Relaxed surfaces of Nb5C2 (C2/c)

Miller indices refer to the conventional cell with roughly a = 13.7 Å, b = 5.4 Å, c = 5.6 Å, beta = 107.6°. A slab's termination, or an adsorbate's site, needn't be the most stable one. Unless it was free, the lattice is the bulk crystal's, which may come from another functional.

A (001) slab (8 C and 20 Nb atoms), relaxed in LDA:
28
Lattice="5.3916 0 0 2.6958 6.8417 0 0 0 24.6974" pbc="T T F"
Nb 2.116 2.354 7.754
Nb 3.092 5.195 7.898
C 4.014 3.273 7.953
Nb 4.756 1.327 8.47
C 6.713 6.127 8.451
Nb 5.826 4.187 8.803
Nb 2.199 0.099 9.221
Nb 3.141 3.244 10.05
Nb 7.604 6.012 10.519
C 6.705 4.083 10.798
Nb 5.958 2.064 10.93
C 1.388 0.093 11.211
Nb 4.87 4.971 11.537
Nb 3.25 1.018 11.888
Nb 2.142 4.007 12.81
Nb 0.522 0.053 13.161
C 4.003 4.932 13.486
Nb 4.825 2.961 13.768
C 4.078 0.942 13.899
Nb 5.875 5.854 14.179
Nb 2.25 1.781 14.648
Nb 3.192 4.926 15.476
Nb 4.958 0.838 15.894
Nb 6.027 3.698 16.228
C 6.766 5.739 16.247
C 1.378 1.752 16.744
Nb 4.995 6.672 16.799
Nb 3.276 2.67 16.943

A (100) slab (8 C and 20 Nb atoms), relaxed in LDA with the first 12 atoms held:
28
Lattice="5.3916 0 0 0 5.6398 0 0 0 26.5263" pbc="T T F"
C 1.343 2.582 10.645
C 4.049 5.402 10.645
Nb 4.88 1.645 11.284
Nb 0.512 4.465 11.284
Nb 2.165 2.198 12.603
Nb 3.227 5.018 12.603
Nb 4.88 2.751 13.923
Nb 0.512 5.571 13.923
C 1.343 1.814 14.562
C 4.049 4.634 14.562
Nb 3.203 0.849 15.225
Nb 2.188 3.669 15.225
Nb 3.128 1.981 7.58
Nb 2.263 4.801 7.58
C 1.286 1.011 7.952
C 4.106 3.831 7.952
Nb 4.859 0.057 8.675
Nb 0.533 2.877 8.675
Nb 2.197 0.706 10.016
Nb 3.195 3.526 10.016
Nb 0.516 1.512 16.51
Nb 4.876 4.332 16.51
C 4.015 0.559 17.175
C 1.376 3.379 17.175
Nb 3.253 2.447 17.849
Nb 2.139 5.267 17.849
Nb 4.981 0.19 18.956
Nb 0.41 3.009 18.956

A (11-1) slab (12 C and 30 Nb atoms), relaxed in LDA with the first 16 atoms held:
42
Lattice="7.3536 0 0 3.5349 6.9557 0 0 0 26.2215" pbc="T T F"
Nb 9.501 6.373 11.064
Nb 7.204 4.698 11.274
Nb 4.187 4.44 11.606
Nb 1.782 2.542 12.086
C 5.693 5.871 12.243
C 3.929 2.4 12.251
Nb 6.053 2.21 12.485
Nb 3.695 0.359 12.864
C 5.819 0.169 13.098
C 7.591 3.653 13.105
Nb 0.613 0.026 13.263
Nb 9.097 5.085 13.743
Nb 6.079 4.826 14.075
Nb 3.783 3.152 14.285
Nb 7.942 2.592 14.948
Nb 5.646 0.917 15.158
Nb 5.179 1.514 7.582
Nb 2.182 1.194 7.987
C 3.69 2.7 8.286
C 5.493 6.078 8.257
Nb 3.356 6.221 8.431
Nb 7.587 5.991 8.622
Nb 5.313 4.081 8.953
C 7.449 3.975 9.111
C 5.619 0.462 9.252
Nb 2.205 3.83 9.384
Nb 7.199 1.962 9.717
Nb 4.114 1.649 10.23
Nb 5.356 6.889 10.406
Nb 2.665 0.657 15.502
Nb 3.767 5.826 15.868
C 4.166 2.125 16.137
C 5.926 5.567 16.099
Nb 8.037 5.38 16.465
Nb 5.63 3.595 16.841
Nb 2.523 3.172 17.048
C 7.737 3.392 17.108
C 9.564 6.8 17.121
Nb 7.514 1.334 17.49
Nb 4.533 1.071 17.868
Nb 5.702 6.564 17.962
Nb 3.317 5.311 18.3

A (31-1) slab (16 C and 40 Nb atoms), relaxed in LDA:
56
Lattice="7.8024 0 0 0.7451 7.9 0 0 0 27.4097" pbc="T T F"
Nb 7.838 1.464 7.563
Nb 3.867 4.892 8.049
Nb 2.682 2.141 8.471
C 4.569 3.027 8.46
C 0.757 3.118 8.468
Nb 7.312 6.316 8.629
Nb 6.54 3.775 8.825
Nb 2.324 7.405 9.031
C 3.489 0.324 9.13
C 7.382 0.31 9.153
Nb 5.386 1.232 9.323
Nb 1.517 4.706 9.72
Nb 4.998 6.405 9.958
Nb 0.353 1.97 10.402
Nb 4.041 3.669 10.626
Nb 7.967 7.206 11.056
Nb 2.888 0.966 11.228
Nb 6.838 4.464 11.528
C 0.963 5.336 11.788
C 4.835 5.297 11.79
Nb 2.874 6.215 12.013
Nb 5.668 1.69 12.176
C 3.696 2.566 12.408
C 7.577 2.622 12.403
Nb 1.717 3.495 12.587
Nb 5.621 6.922 12.991
Nb 0.638 0.789 13.225
Nb 4.485 4.183 13.568
Nb 8.139 5.908 13.841
Nb 3.439 1.403 14.185
Nb 7.003 3.169 14.419
Nb 3.104 6.596 14.823
C 1.126 7.526 15.002
C 5.047 7.47 15.007
Nb 6.211 0.502 15.233
Nb 1.948 3.876 15.397
C 3.858 4.755 15.622
C 7.789 4.794 15.62
Nb 5.786 5.628 15.881
Nb 1.189 1.225 16.182
Nb 4.657 2.885 16.354
Nb 0.781 6.422 16.784
Nb 3.724 0.221 17.008
Nb 7.626 3.686 17.452
Nb 3.305 5.386 17.69
Nb 6.493 0.959 18.087
C 0.588 1.867 18.28
C 4.497 1.881 18.257
Nb 2.497 2.687 18.379
Nb 6.084 6.316 18.585
Nb 5.312 3.775 18.78
Nb 1.395 0.05 18.939
C 4.065 6.973 18.942
C 8.056 7.064 18.95
Nb 0.955 5.199 19.361
Nb 4.041 0.727 19.846
